Relaxed structures: Cmcm YSi(010) on P-62m CaAgAs(10-10)

4 cells of YSi(010) on 2 of CaAgAs(10-10), with [102] along [1-213]; the film is strained by −1.8% and −5.0% in the plane and +1.1% along its normal. The learned potential PET-MAD placed the film on the substrate, for up to three pairs of terminations. DFT then relaxed up to 6 Å on each side of the interface, with the rest of the substrate held and the rest of the film rigid, and the same atoms of each slab alone.

The interface (24 Ag, 24 As, 24 Ca, 24 Si and 24 Y atoms), relaxed in r2SCAN+rVV10:
120
Lattice="4.2642 7.1804 0 -4.2642 7.1804 0 0 0 51.84" pbc="T T F"
As 0.001 0.005 6.5
As 0.001 7.186 6.5
Ca -0.001 2.899 6.588
Ca -0.001 10.079 6.588
Ag -2.132 5.588 6.756
Ag 2.132 5.588 6.756
Ag -2.137 8.082 8.049
Ag 2.127 8.082 8.049
As -2.132 10.751 8.502
As 2.132 10.751 8.502
Ca -0.001 5.732 9.101
Ca -0.001 12.912 9.101
Ca -0.001 2.072 10.144
Ca -0.001 9.253 10.144
As -2.133 7.178 10.666
As 2.131 7.178 10.666
Ag -2.132 4.486 11.154
Ag 2.132 4.486 11.154
As 0 3.59 12.705
Ca 0 6.562 12.705
Ag -2.132 8.979 12.705
Ag 2.132 8.979 12.705
As 0 10.771 12.705
Ca 0 13.742 12.705
Ag -2.132 4.486 14.257
Ag 2.132 4.486 14.257
As -2.132 7.18 14.778
As 2.132 7.18 14.778
Ca 0 2.104 15.279
Ca 0 9.285 15.279
Ca 0 5.695 16.35
Ca 0 12.875 16.35
As -2.132 3.59 16.851
As 2.132 3.59 16.851
Ag -2.132 8.076 17.372
Ag 2.132 8.076 17.372
As 0 0 18.924
Ca 0 2.971 18.924
Ag -2.132 5.388 18.924
Ag 2.132 5.388 18.924
As 0 7.18 18.924
Ca 0 10.152 18.924
Ag -2.132 8.076 20.476
Ag 2.132 8.076 20.476
As -2.132 3.59 20.997
As 2.132 3.59 20.997
Ca 0 5.695 21.497
Ca 0 12.875 21.497
Ca 0 2.104 22.569
Ca 0 9.285 22.569
As -2.132 7.18 23.069
As 2.132 7.18 23.069
Ag -2.132 4.486 23.59
Ag 2.132 4.486 23.59
As -0.013 3.554 25.066
Ag 2.108 8.943 25.149
Ag -2.094 8.971 25.135
Ca 0.012 13.758 25.1
Ca -0.004 6.553 25.151
As 0.032 10.778 25.187
Ag 2.039 4.496 26.574
Ag -1.997 4.45 26.684
As 2.129 7.146 27.241
As -2.109 7.197 27.201
Ca -0.05 2.103 27.691
Ca 0.028 9.225 27.807
Ca 0.071 12.664 28.409
Ca -0.054 5.644 28.923
As 2.056 3.627 29.07
As 2.067 10.782 29.344
Ag 2.817 7.443 29.903
Ag -2.297 8.258 29.87
Y -0.566 2.628 31.588
Y -2.686 6.003 31.692
Y -1.651 11.467 31.705
Y 0.422 7.995 31.759
Si 3.116 7.023 32.446
Si -0.044 5.256 32.493
Si -2.196 8.784 32.522
Si 0.986 10.591 32.606
Si 1.535 6.134 34.04
Si -3.803 7.91 34.025
Si -1.644 4.323 34.054
Si -0.602 9.7 34.121
Y 0.999 3.428 34.769
Y -1.141 7.006 34.778
Y 2.071 8.815 34.765
Y -0.064 12.4 34.772
Y -1.668 4.32 37.074
Y 1.53 6.115 37.074
Y -3.8 7.91 37.074
Y -0.602 9.706 37.074
Si 0.999 3.423 37.799
Si -1.134 7.013 37.799
Si 2.065 8.808 37.799
Si -0.068 12.398 37.799
Si -0.601 2.525 39.383
Si -2.733 6.115 39.383
Si 0.465 7.91 39.383
Si -1.667 11.501 39.383
Y -0.068 5.218 40.109
Y 3.13 7.013 40.109
Y -2.2 8.808 40.109
Y 0.998 10.603 40.109
Y -0.602 2.524 42.38
Y -2.734 6.114 42.38
Y 0.464 7.909 42.38
Y -1.668 11.499 42.38
Si -0.071 5.218 43.119
Si 3.127 7.013 43.119
Si -2.203 8.808 43.119
Si 0.995 10.603 43.119
Si -1.671 4.32 44.686
Si 1.527 6.115 44.686
Si -3.803 7.91 44.686
Si -0.605 9.706 44.686
Y 0.994 3.422 45.376
Y -1.138 7.013 45.376
Y 2.06 8.808 45.376
Y -0.072 12.398 45.376

The strained slab of Cmcm YSi(010) alone (24 Si and 24 Y atoms), relaxed in r2SCAN+rVV10:
48
Lattice="4.2642 7.1804 0 -4.2642 7.1804 0 0 0 26.88" pbc="T T F"
Y -0.575 2.507 6.669
Y -2.707 6.097 6.669
Y 0.491 7.892 6.669
Y -1.641 11.482 6.669
Si -0.042 5.2 7.317
Si 3.156 6.995 7.317
Si -2.174 8.79 7.317
Si 1.024 10.585 7.317
Si -1.641 4.302 8.911
Si 1.557 6.097 8.911
Si -3.773 7.892 8.911
Si -0.575 9.687 8.911
Y 1.025 3.404 9.62
Y -1.108 6.995 9.62
Y 2.091 8.79 9.62
Y -0.041 12.38 9.62
Y -1.64 4.302 11.922
Y 1.558 6.097 11.922
Y -3.772 7.892 11.922
Y -0.574 9.687 11.922
Si 1.026 3.405 12.647
Si -1.106 6.995 12.647
Si 2.092 8.79 12.647
Si -0.04 12.38 12.647
Si -0.573 2.507 14.231
Si -2.705 6.097 14.231
Si 0.493 7.892 14.231
Si -1.639 11.482 14.231
Y -0.04 5.199 14.957
Y 3.158 6.995 14.957
Y -2.172 8.79 14.957
Y 1.026 10.585 14.957
Y -0.575 2.506 17.229
Y -2.706 6.096 17.229
Y 0.492 7.891 17.229
Y -1.64 11.481 17.229
Si -0.043 5.2 17.968
Si 3.155 6.995 17.968
Si -2.175 8.79 17.968
Si 1.023 10.585 17.968
Si -1.643 4.302 19.534
Si 1.555 6.097 19.534
Si -3.775 7.892 19.534
Si -0.577 9.687 19.534
Y 1.022 3.404 20.224
Y -1.11 6.994 20.224
Y 2.088 8.789 20.224
Y -0.044 12.38 20.224

The interface (24 Ag, 24 As, 24 Ca, 24 Si and 24 Y atoms), relaxed in r2SCAN+rVV10:
120
Lattice="4.2642 7.1804 0 -4.2642 7.1804 0 0 0 53.76" pbc="T T F"
Ag -2.136 8.409 7.314
Ag 2.128 8.409 7.314
As -2.13 3.754 7.543
As 2.134 3.754 7.543
Ca 0.002 5.638 7.91
Ca 0.002 12.818 7.91
Ca -0.003 2.271 9.14
Ca -0.003 9.451 9.14
As -2.133 7.157 9.585
As 2.131 7.157 9.585
Ag -2.136 4.495 10.138
Ag 2.128 4.495 10.138
Ca -0.001 6.577 11.643
Ca -0.001 13.757 11.643
As 0 3.614 11.719
Ag -2.131 8.998 11.663
Ag 2.133 8.998 11.663
As 0 10.794 11.719
Ag -2.132 4.486 13.193
Ag 2.132 4.486 13.193
As -2.132 7.18 13.714
As 2.132 7.18 13.714
Ca 0 2.104 14.215
Ca 0 9.285 14.215
Ca 0 5.695 15.287
Ca 0 12.875 15.287
As -2.132 3.59 15.787
As 2.132 3.59 15.787
Ag -2.132 8.076 16.308
Ag 2.132 8.076 16.308
As 0 0 17.86
Ca 0 2.971 17.86
Ag -2.132 5.388 17.86
Ag 2.132 5.388 17.86
As 0 7.18 17.86
Ca 0 10.152 17.86
Ag -2.132 8.076 19.412
Ag 2.132 8.076 19.412
As -2.132 3.59 19.933
As 2.132 3.59 19.933
Ca 0 5.695 20.433
Ca 0 12.875 20.433
Ca 0 2.104 21.505
Ca 0 9.285 21.505
As -2.132 7.18 22.005
As 2.132 7.18 22.005
Ag -2.132 4.486 22.526
Ag 2.132 4.486 22.526
As 0 3.59 24.078
Ca 0 6.562 24.078
Ag -2.132 8.979 24.078
Ag 2.132 8.979 24.078
As 0 10.771 24.078
Ca 0 13.742 24.078
Ag -2.132 4.486 25.63
Ag 2.132 4.486 25.63
As -2.123 7.184 26.131
As 2.112 7.164 26.142
Ca -0.021 2.097 26.614
Ca 0.008 9.268 26.659
Ca 0.024 12.839 27.572
Ca -0.066 5.706 27.807
As 2.068 3.587 28.183
As -2.108 3.559 28.256
Ag -2.053 8.033 28.741
Ag 2.099 8.075 28.738
As 0.123 14.038 30.13
Ca 0.05 2.63 30.18
Ag 1.963 5.561 30.167
Ca -0.118 10.581 30.183
As 0.002 7.511 30.349
Ag -1.861 5.242 30.923
Y -1.335 8.139 32.79
Y -0.314 13.599 32.831
Y 0.727 4.708 32.88
Y 1.867 9.965 32.949
Si 0.255 1.944 33.597
Si -0.83 10.875 33.56
Si -1.893 5.517 33.693
Si 1.322 7.314 33.739
Si -0.298 6.425 35.248
Si 2.923 8.21 35.237
Si -2.415 10 35.17
Si 0.762 11.783 35.184
Y -0.808 3.721 35.91
Y 2.371 5.51 35.915
Y -2.955 7.314 35.915
Y 0.248 9.107 35.921
Y -0.282 6.417 38.224
Y 2.916 8.212 38.224
Y -2.414 10.007 38.224
Y 0.784 11.802 38.224
Si -0.814 3.724 38.949
Si 2.384 5.519 38.949
Si -2.946 7.314 38.949
Si 0.252 9.11 38.949
Si 0.785 4.622 40.534
Si -1.347 8.212 40.534
Si 1.851 10.007 40.534
Si -0.281 13.597 40.534
Y 0.252 1.929 41.26
Y -1.881 5.519 41.26
Y 1.317 7.314 41.26
Y -0.815 10.905 41.26
Y 0.783 4.62 43.531
Y -1.349 8.211 43.531
Y 1.849 10.006 43.531
Y -0.283 13.596 43.531
Si 0.249 1.929 44.27
Si -1.883 5.52 44.27
Si 1.315 7.315 44.27
Si -0.817 10.905 44.27
Si -0.285 6.417 45.836
Si 2.913 8.212 45.836
Si -2.417 10.007 45.836
Si 0.781 11.802 45.836
Y -0.818 3.724 46.527
Y 2.38 5.519 46.527
Y -2.95 7.314 46.527
Y 0.248 9.109 46.527

The interface (24 Ag, 24 As, 24 Ca, 24 Si and 24 Y atoms), relaxed in r2SCAN+rVV10:
120
Lattice="4.2642 7.1804 0 -4.2642 7.1804 0 0 0 53.76" pbc="T T F"
Ca -0.002 1.94 7.17
Ca -0.002 9.12 7.17
As -2.134 7.3 7.559
As 2.13 7.3 7.559
Ag -2.136 4.766 8.299
Ag 2.128 4.766 8.299
As -0.002 3.612 9.588
Ca -0.002 6.623 9.593
As -0.002 10.793 9.588
Ca -0.002 13.804 9.593
Ag -2.133 9.016 9.666
Ag 2.131 9.016 9.666
Ag -2.132 4.492 11.208
Ag 2.132 4.492 11.208
As -2.133 7.19 11.729
As 2.131 7.19 11.729
Ca 0 2.104 12.196
Ca 0 9.285 12.196
Ca 0 5.695 13.268
Ca 0 12.875 13.268
As -2.132 3.59 13.768
As 2.132 3.59 13.768
Ag -2.132 8.076 14.289
Ag 2.132 8.076 14.289
As 0 0 15.841
Ca 0 2.971 15.841
Ag -2.132 5.388 15.841
Ag 2.132 5.388 15.841
As 0 7.18 15.841
Ca 0 10.152 15.841
Ag -2.132 8.076 17.393
Ag 2.132 8.076 17.393
As -2.132 3.59 17.914
As 2.132 3.59 17.914
Ca 0 5.695 18.414
Ca 0 12.875 18.414
Ca 0 2.104 19.486
Ca 0 9.285 19.486
As -2.132 7.18 19.987
As 2.132 7.18 19.987
Ag -2.132 4.486 20.508
Ag 2.132 4.486 20.508
As 0 3.59 22.059
Ca 0 6.562 22.059
Ag -2.132 8.979 22.059
Ag 2.132 8.979 22.059
As 0 10.771 22.059
Ca 0 13.742 22.059
Ag -2.132 4.486 23.611
Ag 2.132 4.486 23.611
As -2.132 7.18 24.132
As 2.132 7.18 24.132
Ca 0 2.104 24.633
Ca 0 9.285 24.633
Ca 0.008 5.675 25.624
Ca -0.004 12.889 25.715
As 2.145 3.635 26.224
As 2.123 10.757 26.196
Ag 2.194 8.083 26.695
Ag -2.182 8.162 26.691
As -0.008 7.276 27.984
Ag -2.118 5.519 28.056
As 0.037 0.177 28.268
Ag 2.141 5.56 28.259
Ca 0.003 3.108 28.366
Ca -0.021 10.121 28.35
Ag -2.396 8.524 30.343
As 2.13 10.771 30.354
Ca 0.261 12.846 30.549
As 2.004 4.159 30.567
Ca -0.181 6.313 30.555
Ag 2.973 8.364 31.133
Y 0.061 9.526 32.673
Y -0.868 3.97 32.919
Y 2.292 5.769 33.041
Y -3.035 7.683 33.106
Si -0.362 6.749 33.708
Si 2.809 8.527 33.8
Si 0.694 12.121 33.777
Si 1.755 3.121 33.902
Si -1.955 5.827 35.315
Si 1.212 7.615 35.323
Si 0.153 2.238 35.407
Si -0.895 11.216 35.353
Y 1.744 10.315 36.021
Y 0.69 4.935 36.061
Y 3.893 6.717 36.059
Y -1.426 8.522 36.059
Y 0.161 2.238 38.362
Y -1.971 5.829 38.362
Y 1.228 7.624 38.362
Y -0.905 11.214 38.362
Si 0.696 4.931 39.087
Si 3.894 6.726 39.087
Si -1.437 8.521 39.087
Si 1.762 10.316 39.087
Si -0.903 4.033 40.671
Si 2.295 5.828 40.671
Si -3.035 7.623 40.671
Si 0.163 9.419 40.671
Y 1.761 3.136 41.397
Y -0.371 6.726 41.397
Y 2.827 8.521 41.397
Y 0.695 12.111 41.397
Y -0.905 4.032 43.668
Y 2.293 5.827 43.668
Y -3.037 7.622 43.668
Y 0.161 9.417 43.668
Si 1.759 3.136 44.407
Si -0.374 6.726 44.407
Si 2.825 8.521 44.407
Si 0.693 12.112 44.407
Si 0.158 2.238 45.974
Si -1.974 5.829 45.974
Si 1.225 7.624 45.974
Si -0.908 11.214 45.974
Y 0.691 4.931 46.664
Y 3.889 6.726 46.664
Y -1.441 8.521 46.664
Y 1.757 10.316 46.664
